Relaxed structures from a DFT study of interstitial F at the intrinsic stacking fault on (111) in Ir (Fm-3m)

They can include metastable forms and reference structures, such as a clean host or a free molecule. Learned potentials proposed many of the starting structures, and made any amorphous part.

A guest at one site (FIr132), relaxed in r2SCAN:
133
Lattice="8.1569 -4.7094 0 0 9.4187 0 0 0 24.4309" pbc="T T T"
Ir 4.079 -2.355 0.003
Ir 6.797 -2.355 0.003
Ir 0 0 0.004
Ir 2.719 0.002 0.009
Ir 5.438 0 0.004
Ir 1.361 2.354 0.009
Ir 4.077 2.354 0.009
Ir 6.798 2.355 0.003
Ir 0 4.71 0.003
Ir 2.719 4.709 0.004
Ir 5.439 4.71 0.003
Ir 1.36 7.063 0.003
Ir 5.438 -3.14 2.214
Ir 1.36 -0.785 2.216
Ir 4.078 -0.785 2.216
Ir 6.797 -0.784 2.215
Ir 0 1.57 2.216
Ir 2.719 1.57 2.217
Ir 5.438 1.57 2.216
Ir 1.359 3.924 2.216
Ir 4.079 3.924 2.216
Ir 6.799 3.925 2.215
Ir 0 6.279 2.214
Ir 2.719 6.278 2.215
Ir 6.8 -3.923 4.424
Ir 2.719 -1.569 4.426
Ir 5.436 -1.569 4.424
Ir 1.359 0.784 4.429
Ir 4.079 0.784 4.429
Ir 6.796 0.786 4.424
Ir 0.001 3.139 4.426
Ir 2.719 3.14 4.429
Ir 5.438 3.139 4.426
Ir 1.359 5.491 4.424
Ir 4.079 5.491 4.424
Ir 0.003 7.85 4.424
Ir 6.793 -2.352 6.638
Ir 2.719 -0.004 6.643
Ir 5.442 -0.002 6.642
Ir 8.153 0.003 6.638
Ir 1.357 2.356 6.643
Ir 4.082 2.356 6.643
Ir 6.803 2.357 6.638
Ir 2.719 4.713 6.642
Ir 5.443 4.712 6.638
Ir 8.154 4.707 6.642
Ir 1.359 7.058 6.638
Ir 4.079 7.058 6.638
Ir 5.438 -3.14 8.848
Ir 8.149 -3.135 8.838
Ir 4.079 -0.795 8.838
Ir 2.719 1.57 8.846
Ir 5.447 1.574 8.838
Ir 1.352 3.93 8.838
Ir 4.087 3.93 8.838
Ir 0 6.279 8.848
Ir 1.359 8.624 8.838
Ir 6.801 -0.787 8.858
Ir 6.794 3.922 8.858
Ir 2.719 6.283 8.858
Ir 1.28 0.739 10.991
Ir 4.159 0.739 10.991
Ir 2.719 3.232 10.991
Ir 6.784 -3.914 11.073
Ir 2.719 -1.562 11.082
Ir 5.436 -1.587 11.073
Ir 6.812 0.795 11.073
Ir 0.007 3.136 11.082
Ir 5.432 3.136 11.082
Ir 1.344 5.501 11.073
Ir 4.095 5.501 11.073
Ir 0.002 7.831 11.073
Ir 2.719 1.57 12.904
Ir 5.438 -3.14 13.333
Ir 1.364 -0.762 13.331
Ir 4.075 -0.762 13.331
Ir 6.81 -0.792 13.337
Ir 0.022 1.562 13.331
Ir 5.416 1.562 13.331
Ir 1.378 3.909 13.331
Ir 4.061 3.909 13.331
Ir 6.786 3.917 13.337
Ir 0 6.279 13.333
Ir 2.719 6.293 13.337
F 2.719 1.57 14.918
Ir 5.48 -1.626 15.571
Ir 2.719 -1.536 15.559
Ir 6.867 0.777 15.571
Ir 0.03 3.122 15.559
Ir 5.409 3.122 15.559
Ir 8.116 3.084 15.571
Ir 6.729 5.486 15.571
Ir 1.332 5.558 15.571
Ir 4.106 5.558 15.571
Ir 1.089 0.628 15.659
Ir 4.349 0.628 15.659
Ir 2.719 3.452 15.659
Ir 6.808 -2.356 17.795
Ir 4.074 -2.346 17.795
Ir 2.719 0.007 17.766
Ir 5.481 -0.025 17.844
Ir 1.366 2.351 17.766
Ir 4.072 2.351 17.766
Ir 6.788 2.354 17.795
Ir 0.006 4.701 17.795
Ir 5.433 4.701 17.795
Ir 8.114 4.685 17.844
Ir 2.719 4.759 17.844
Ir 1.364 7.073 17.795
Ir 5.438 -3.14 20.009
Ir 8.155 -3.141 20.013
Ir 4.081 -0.786 20.013
Ir 6.809 -0.791 20.025
Ir 2.719 1.57 19.995
Ir 5.44 1.568 20.013
Ir 1.36 3.927 20.013
Ir 4.078 3.927 20.013
Ir 6.787 3.918 20.025
Ir 0 6.279 20.009
Ir 2.719 6.291 20.025
Ir 1.358 8.633 20.013
Ir 6.798 -3.924 22.222
Ir 2.719 -1.56 22.231
Ir 5.438 -1.569 22.222
Ir 1.362 0.786 22.224
Ir 4.077 0.786 22.224
Ir 6.797 0.785 22.222
Ir 0.009 3.134 22.231
Ir 2.719 3.137 22.224
Ir 5.429 3.134 22.231
Ir 1.36 5.494 22.222
Ir 4.079 5.494 22.222
Ir 0.001 7.849 22.222

A guest at one site (FIr132), relaxed in r2SCAN:
133
Lattice="8.1569 -4.7094 0 0 9.4187 0 0 0 24.4309" pbc="T T T"
Ir 5.437 -3.139 2.205
Ir 8.155 -3.138 2.207
Ir 4.077 -0.784 2.205
Ir 6.796 -0.784 2.205
Ir 2.721 1.571 2.207
Ir 5.44 1.57 2.205
Ir 1.36 3.922 2.205
Ir 4.08 3.925 2.205
Ir 6.8 3.925 2.205
Ir 0 6.277 2.205
Ir 2.72 6.277 2.205
Ir 1.36 8.631 2.207
Ir 6.796 -3.924 4.416
Ir 5.431 -1.566 4.409
Ir 8.155 -1.569 4.416
Ir 1.36 0.785 4.413
Ir 4.08 0.786 4.416
Ir 6.798 0.785 4.42
Ir 2.721 3.14 4.416
Ir 5.445 3.143 4.409
Ir 1.36 5.486 4.409
Ir 4.079 5.494 4.42
Ir 0 7.847 4.416
Ir 2.719 7.847 4.416
Ir 4.08 -2.356 6.636
Ir 6.785 -2.347 6.617
Ir 2.724 -0.003 6.624
Ir 5.44 -0.001 6.636
Ir 1.36 2.361 6.624
Ir 4.091 2.362 6.617
Ir 6.796 2.353 6.636
Ir 0 4.711 6.636
Ir 2.72 4.711 6.636
Ir 5.436 4.709 6.636
Ir 8.152 4.706 6.624
Ir 1.36 7.049 6.617
Ir 8.121 -3.119 8.782
Ir 4.077 -0.784 8.847
Ir 6.797 -0.781 8.849
Ir 2.756 1.591 8.782
Ir 5.442 1.568 8.849
Ir 8.154 1.567 8.849
Ir 1.36 3.922 8.847
Ir 4.079 3.929 8.849
Ir 6.8 3.925 8.847
Ir 2.723 6.276 8.849
Ir 5.434 6.277 8.849
Ir 1.36 8.592 8.782
Ir 1.36 0.785 10.752
Ir 6.808 -3.921 11.069
Ir 2.711 -1.563 11.069
Ir 5.424 -1.562 11.078
Ir 4.068 0.788 11.069
Ir 6.798 0.785 11.067
Ir 0.003 3.128 11.069
Ir 2.717 3.128 11.069
Ir 5.452 3.148 11.078
Ir 1.36 5.478 11.078
Ir 4.079 5.494 11.067
Ir 0.009 7.856 11.069
F 1.36 0.785 12.795
Ir 4.031 -0.757 13.345
Ir 1.36 3.869 13.345
Ir 6.846 3.952 13.345
Ir 7.834 -2.953 13.38
Ir 6.748 -0.716 13.358
Ir 8.123 1.492 13.358
Ir 5.523 1.579 13.358
Ir 3.042 1.756 13.38
Ir 4.129 3.993 13.358
Ir 2.754 6.201 13.358
Ir 5.354 6.288 13.358
Ir 1.36 8.261 13.38
Ir 2.725 -1.571 15.598
Ir 5.422 -1.56 15.581
Ir 1.36 0.785 15.613
Ir 4.083 0.78 15.598
Ir 6.798 0.785 15.603
Ir 0.002 3.145 15.598
Ir 2.717 3.145 15.598
Ir 5.455 3.149 15.581
Ir 8.151 3.138 15.598
Ir 1.36 5.475 15.581
Ir 4.079 5.494 15.603
Ir 6.794 5.489 15.598
Ir 4.085 -2.359 17.804
Ir 6.791 -2.351 17.791
Ir 2.725 -0.003 17.783
Ir 5.445 -0.003 17.804
Ir 1.36 2.361 17.783
Ir 4.085 2.358 17.791
Ir 6.792 2.35 17.804
Ir 0 4.716 17.804
Ir 2.72 4.716 17.804
Ir 5.432 4.706 17.804
Ir 8.152 4.706 17.783
Ir 1.36 7.057 17.791
Ir 5.44 -3.14 20.012
Ir 1.36 -0.785 20.004
Ir 4.073 -0.782 20.006
Ir 6.799 -0.787 20.012
Ir 0 1.57 20.004
Ir 2.719 1.57 20.004
Ir 5.436 1.569 20.012
Ir 1.36 3.918 20.006
Ir 4.078 3.923 20.012
Ir 6.803 3.927 20.006
Ir 0.001 6.281 20.012
Ir 2.719 6.281 20.012
Ir 6.798 -3.925 22.217
Ir 2.72 -1.57 22.217
Ir 5.439 -1.57 22.218
Ir 1.36 0.785 22.215
Ir 4.079 0.784 22.217
Ir 6.798 0.785 22.22
Ir 0.001 3.14 22.217
Ir 2.719 3.14 22.217
Ir 5.437 3.139 22.218
Ir 1.36 5.495 22.218
Ir 4.079 5.494 22.22
Ir 0 7.849 22.217
Ir 4.078 -2.354 24.427
Ir 6.798 -2.355 24.427
Ir 0.001 0 24.428
Ir 2.718 0 24.428
Ir 5.437 0 24.427
Ir 1.36 2.353 24.428
Ir 4.078 2.354 24.427
Ir 6.799 2.355 24.427
Ir 0 4.708 24.427
Ir 2.719 4.708 24.427
Ir 5.439 4.71 24.427
Ir 1.36 7.065 24.427

A guest at one site (FIr132), relaxed in r2SCAN:
133
Lattice="8.1569 -4.7094 0 0 9.4187 0 0 0 24.4309" pbc="T T T"
Ir 5.438 -3.139 2.205
Ir 1.358 -0.784 2.203
Ir 4.078 -0.784 2.204
Ir 6.797 -0.786 2.204
Ir 0 1.568 2.203
Ir 2.72 1.57 2.205
Ir 5.439 1.57 2.204
Ir 1.361 3.924 2.204
Ir 4.079 3.926 2.204
Ir 6.799 3.925 2.203
Ir 0 6.279 2.205
Ir 2.718 6.279 2.204
Ir 6.797 -3.924 4.417
Ir 2.716 -1.568 4.412
Ir 5.435 -1.568 4.413
Ir 1.36 0.785 4.417
Ir 4.082 0.787 4.413
Ir 6.798 0.781 4.413
Ir 0 3.136 4.412
Ir 2.723 3.142 4.413
Ir 5.442 3.142 4.412
Ir 1.36 5.49 4.413
Ir 4.075 5.496 4.413
Ir 0 7.848 4.417
Ir 4.078 -2.354 6.63
Ir 6.797 -2.35 6.626
Ir 0 0 6.631
Ir 2.724 -0.001 6.626
Ir 5.438 0 6.633
Ir 1.361 2.359 6.626
Ir 4.08 2.355 6.63
Ir 6.794 2.351 6.626
Ir 0 4.708 6.63
Ir 2.719 4.709 6.633
Ir 5.434 4.708 6.626
Ir 1.363 7.061 6.626
Ir 5.418 -3.128 8.808
Ir 1.367 -0.789 8.828
Ir 4.079 -0.784 8.848
Ir 6.797 -0.785 8.848
Ir 0 1.578 8.828
Ir 2.739 1.581 8.808
Ir 5.438 1.569 8.848
Ir 1.36 3.925 8.848
Ir 4.078 3.925 8.848
Ir 6.79 3.92 8.828
Ir 0 6.256 8.808
Ir 2.719 6.279 8.848
Ir 6.734 -3.888 10.922
Ir 1.424 0.822 10.922
Ir 0 7.775 10.922
Ir 2.707 -1.563 11.094
Ir 5.443 -1.571 11.065
Ir 4.076 0.782 11.065
Ir 6.797 0.789 11.065
Ir 0 3.125 11.094
Ir 2.715 3.138 11.065
Ir 5.451 3.147 11.094
Ir 1.361 5.499 11.065
Ir 4.082 5.491 11.065
F 0 0 12.801
Ir 5.485 -3.167 13.299
Ir 4.142 -0.804 13.345
Ir 6.783 -0.721 13.345
Ir 2.672 1.543 13.299
Ir 5.39 1.525 13.345
Ir 4.016 3.906 13.345
Ir 1.375 3.989 13.345
Ir 2.767 6.234 13.345
Ir 0 6.333 13.299
Ir 1.638 -0.945 13.473
Ir 0 1.891 13.473
Ir 6.52 3.764 13.473
Ir 6.8 -3.926 15.546
Ir 1.358 0.784 15.546
Ir 0 7.852 15.546
Ir 5.448 -1.578 15.571
Ir 4.067 0.78 15.571
Ir 6.8 0.797 15.571
Ir 2.71 3.132 15.571
Ir 1.358 5.507 15.571
Ir 4.09 5.49 15.571
Ir 2.763 -1.595 15.652
Ir 5.394 3.114 15.652
Ir 0 3.19 15.652
Ir 4.097 -2.365 17.809
Ir 6.8 -2.353 17.793
Ir 0 0 17.767
Ir 2.72 -0.003 17.793
Ir 5.438 0 17.776
Ir 4.061 2.344 17.809
Ir 1.358 2.357 17.793
Ir 6.795 2.356 17.793
Ir 0 4.73 17.809
Ir 2.719 4.709 17.776
Ir 5.438 4.707 17.793
Ir 1.363 7.065 17.793
Ir 5.449 -3.145 20.013
Ir 1.358 -0.784 20.004
Ir 4.08 -0.784 20.002
Ir 6.796 -0.784 20.002
Ir 0 1.568 20.004
Ir 2.709 1.564 20.013
Ir 5.438 1.568 20.002
Ir 1.362 3.925 20.002
Ir 4.077 3.926 20.002
Ir 6.8 3.926 20.004
Ir 0 6.291 20.013
Ir 2.719 6.277 20.002
Ir 6.8 -3.926 22.218
Ir 2.72 -1.57 22.214
Ir 5.438 -1.569 22.214
Ir 1.358 0.784 22.218
Ir 4.08 0.784 22.214
Ir 6.797 0.784 22.214
Ir 0 3.141 22.214
Ir 2.719 3.141 22.214
Ir 5.437 3.139 22.214
Ir 1.361 5.494 22.214
Ir 4.078 5.494 22.214
Ir 0 7.851 22.218
Ir 4.077 -2.354 24.425
Ir 6.797 -2.354 24.425
Ir 0 0 24.427
Ir 2.72 0 24.425
Ir 5.438 0 24.424
Ir 1.36 2.355 24.425
Ir 4.08 2.355 24.425
Ir 6.797 2.354 24.425
Ir 0 4.708 24.425
Ir 2.719 4.709 24.424
Ir 5.438 4.709 24.425
Ir 1.36 7.064 24.425

A guest at one site (FIr132), relaxed in r2SCAN:
133
Lattice="8.1569 -4.7094 0 0 9.4187 0 0 0 24.4309" pbc="T T T"
Ir 4.086 -2.359 0.021
Ir 6.797 -2.352 0.011
Ir 0 0 0.01
Ir 2.722 -0.001 0.011
Ir 5.438 0 0.01
Ir 1.361 2.357 0.011
Ir 4.071 2.35 0.021
Ir 6.796 2.353 0.011
Ir 0 4.718 0.021
Ir 2.719 4.71 0.01
Ir 5.436 4.709 0.011
Ir 1.362 7.062 0.011
Ir 5.442 -3.141 2.225
Ir 1.361 -0.785 2.222
Ir 4.08 -0.785 2.225
Ir 6.797 -0.784 2.225
Ir 0 1.571 2.222
Ir 2.716 1.568 2.225
Ir 5.438 1.569 2.225
Ir 1.361 3.926 2.225
Ir 4.078 3.925 2.225
Ir 6.797 3.924 2.222
Ir 0 6.283 2.225
Ir 2.72 6.278 2.225
Ir 6.798 -3.924 4.433
Ir 2.719 -1.569 4.434
Ir 5.44 -1.57 4.436
Ir 1.36 0.785 4.433
Ir 4.078 0.784 4.436
Ir 6.797 0.786 4.436
Ir 0 3.139 4.434
Ir 2.718 3.14 4.436
Ir 5.439 3.14 4.434
Ir 1.361 5.496 4.436
Ir 4.08 5.493 4.436
Ir 0 7.849 4.433
Ir 4.08 -2.355 6.649
Ir 6.798 -2.355 6.65
Ir 2.719 0 6.65
Ir 1.36 2.355 6.65
Ir 4.078 2.354 6.649
Ir 6.798 2.355 6.65
Ir 0 4.71 6.649
Ir 5.439 4.709 6.65
Ir 1.36 7.064 6.65
Ir 0 0 6.654
Ir 5.438 0 6.653
Ir 2.719 4.71 6.653
Ir 5.44 -3.141 8.853
Ir 1.36 -0.785 8.861
Ir 4.076 -0.784 8.857
Ir 6.799 -0.788 8.857
Ir 0 1.571 8.861
Ir 2.718 1.569 8.853
Ir 5.441 1.572 8.857
Ir 1.359 3.922 8.857
Ir 4.082 3.925 8.857
Ir 6.797 3.924 8.861
Ir 0 6.281 8.853
Ir 2.717 6.282 8.857
Ir 6.801 -3.926 11.071
Ir 2.711 -1.565 11.064
Ir 5.435 -1.563 11.056
Ir 1.356 0.783 11.071
Ir 4.086 0.785 11.056
Ir 6.794 0.779 11.056
Ir 0 3.13 11.064
Ir 2.723 3.146 11.056
Ir 5.447 3.145 11.064
Ir 1.364 5.488 11.056
Ir 4.071 5.495 11.056
Ir 0 7.853 11.071
Ir 5.38 -3.106 13.242
Ir 2.778 1.604 13.242
Ir 0 6.212 13.242
Ir 1.358 -0.783 13.334
Ir 4.073 -0.775 13.31
Ir 6.792 -0.794 13.31
Ir 0 1.567 13.334
Ir 5.45 1.57 13.31
Ir 1.366 3.915 13.31
Ir 4.084 3.934 13.31
Ir 6.8 3.926 13.334
Ir 2.708 6.279 13.31
Ir 6.522 -3.765 15.413
Ir 1.636 0.944 15.413
Ir 0 7.53 15.413
Ir 2.697 -1.557 15.539
Ir 5.395 -1.514 15.542
Ir 6.772 0.72 15.542
Ir 4.148 0.795 15.542
Ir 0 3.114 15.539
Ir 2.763 3.195 15.542
Ir 5.461 3.153 15.539
Ir 1.386 5.429 15.542
Ir 4.009 5.504 15.542
F 0 0 16.122
Ir 6.798 -2.371 17.766
Ir 4.066 -2.347 17.771
Ir 2.705 0.008 17.766
Ir 5.438 0 17.777
Ir 1.359 2.338 17.766
Ir 4.092 2.362 17.771
Ir 6.812 2.364 17.766
Ir 0 4.695 17.771
Ir 2.719 4.71 17.777
Ir 5.453 4.717 17.766
Ir 1.346 7.073 17.766
Ir 0 0 18.127
Ir 5.431 -3.135 19.998
Ir 4.083 -0.778 20.004
Ir 6.79 -0.785 20.004
Ir 2.727 1.574 19.998
Ir 5.442 1.563 20.004
Ir 1.367 3.925 20.004
Ir 4.075 3.931 20.004
Ir 0 6.271 19.998
Ir 2.716 6.273 20.004
Ir 1.406 -0.811 20.073
Ir 0 1.623 20.073
Ir 6.752 3.898 20.073
Ir 6.793 -3.922 22.236
Ir 2.729 -1.575 22.244
Ir 5.435 -1.569 22.223
Ir 1.365 0.788 22.236
Ir 4.081 0.788 22.223
Ir 6.799 0.781 22.223
Ir 2.723 3.141 22.223
Ir 5.429 3.134 22.244
Ir 0 3.151 22.244
Ir 1.359 5.491 22.223
Ir 4.076 5.497 22.223
Ir 0 7.844 22.236

A guest at one site (FIr132), relaxed in r2SCAN:
133
Lattice="8.1569 -4.7094 0 0 9.4187 0 0 0 24.4309" pbc="T T T"
Ir 6.805 -2.355 0.021
Ir 4.076 -2.348 0.021
Ir 6.791 2.354 0.021
Ir 0.005 4.704 0.021
Ir 5.434 4.704 0.021
Ir 1.362 7.071 0.021
Ir 5.477 -0.022 0.076
Ir 8.119 4.688 0.076
Ir 2.719 4.754 0.076
Ir 5.438 -3.139 2.234
Ir 8.155 -3.141 2.239
Ir 4.081 -0.786 2.239
Ir 2.719 1.57 2.217
Ir 5.44 1.569 2.239
Ir 1.36 3.928 2.239
Ir 4.078 3.928 2.239
Ir 0 6.28 2.234
Ir 1.357 8.633 2.239
Ir 6.811 -0.792 2.251
Ir 6.784 3.917 2.251
Ir 2.719 6.295 2.251
Ir 6.799 -3.924 4.448
Ir 5.437 -1.569 4.448
Ir 1.362 0.787 4.449
Ir 4.076 0.787 4.449
Ir 6.797 0.786 4.448
Ir 2.719 3.137 4.449
Ir 1.36 5.494 4.448
Ir 4.079 5.494 4.448
Ir 0.001 7.85 4.448
Ir 2.719 -1.557 4.457
Ir 0.011 3.134 4.457
Ir 5.427 3.134 4.457
Ir 4.079 -2.354 6.665
Ir 6.797 -2.355 6.665
Ir 0 0 6.665
Ir 2.719 0.002 6.668
Ir 5.438 0 6.665
Ir 1.361 2.354 6.668
Ir 4.077 2.354 6.668
Ir 6.798 2.355 6.665
Ir 0 4.71 6.665
Ir 2.719 4.71 6.665
Ir 5.438 4.71 6.665
Ir 1.359 7.064 6.665
Ir 5.438 -3.139 8.872
Ir 1.36 -0.784 8.873
Ir 4.079 -0.784 8.873
Ir 6.797 -0.784 8.872
Ir 0.001 1.57 8.873
Ir 2.719 1.57 8.875
Ir 5.438 1.57 8.873
Ir 1.36 3.925 8.873
Ir 4.078 3.925 8.873
Ir 6.798 3.925 8.872
Ir 0 6.28 8.872
Ir 2.719 6.279 8.872
Ir 6.797 -3.921 11.076
Ir 2.719 -1.57 11.077
Ir 5.435 -1.571 11.076
Ir 1.359 0.785 11.081
Ir 4.079 0.785 11.081
Ir 6.798 0.789 11.076
Ir 0 3.14 11.077
Ir 2.719 3.141 11.081
Ir 5.438 3.14 11.077
Ir 1.357 5.493 11.076
Ir 4.082 5.493 11.076
Ir 0.003 7.847 11.076
Ir 5.438 -3.139 13.318
Ir 8.152 -3.136 13.316
Ir 4.079 -0.791 13.316
Ir 6.788 -0.779 13.301
Ir 2.719 1.57 13.314
Ir 5.444 1.573 13.316
Ir 1.355 3.928 13.316
Ir 4.084 3.928 13.316
Ir 6.807 3.93 13.301
Ir 0 6.28 13.318
Ir 2.719 6.268 13.301
Ir 1.359 8.628 13.316
Ir 5.442 -1.569 15.527
Ir 8.147 -1.564 15.508
Ir 1.355 0.783 15.512
Ir 4.083 0.783 15.512
Ir 6.799 0.782 15.527
Ir 2.719 3.145 15.512
Ir 5.448 3.146 15.508
Ir 8.153 3.14 15.527
Ir 1.362 5.498 15.527
Ir 4.076 5.498 15.527
Ir 6.796 5.491 15.527
Ir 2.719 7.838 15.508
Ir 4.087 -2.356 17.742
Ir 6.792 -2.36 17.742
Ir 2.719 -0.051 17.672
Ir 5.445 -0.003 17.747
Ir 6.803 2.349 17.742
Ir 1.316 2.381 17.672
Ir 4.123 2.381 17.672
Ir 0.003 4.717 17.742
Ir 2.719 4.717 17.747
Ir 5.435 4.717 17.742
Ir 8.151 4.706 17.747
Ir 1.352 7.063 17.742
Ir 2.719 1.57 19.624
Ir 5.438 -3.139 19.973
Ir 1.36 -0.767 19.978
Ir 4.079 -0.767 19.978
Ir 6.811 -0.792 19.976
Ir 0.015 1.562 19.978
Ir 5.423 1.562 19.978
Ir 1.375 3.916 19.978
Ir 4.064 3.916 19.978
Ir 6.785 3.917 19.976
Ir 0 6.28 19.973
Ir 2.719 6.294 19.976
F 2.719 1.57 21.638
Ir 5.477 -1.626 22.214
Ir 2.719 -1.545 22.211
Ir 6.866 0.78 22.214
Ir 0.022 3.128 22.211
Ir 5.417 3.128 22.211
Ir 8.118 3.083 22.214
Ir 6.729 5.489 22.214
Ir 1.33 5.557 22.214
Ir 4.108 5.557 22.214
Ir 1.083 0.625 22.318
Ir 4.356 0.625 22.318
Ir 2.719 3.46 22.318
Ir 2.719 0.005 24.423
Ir 1.364 2.353 24.423
Ir 4.074 2.353 24.423
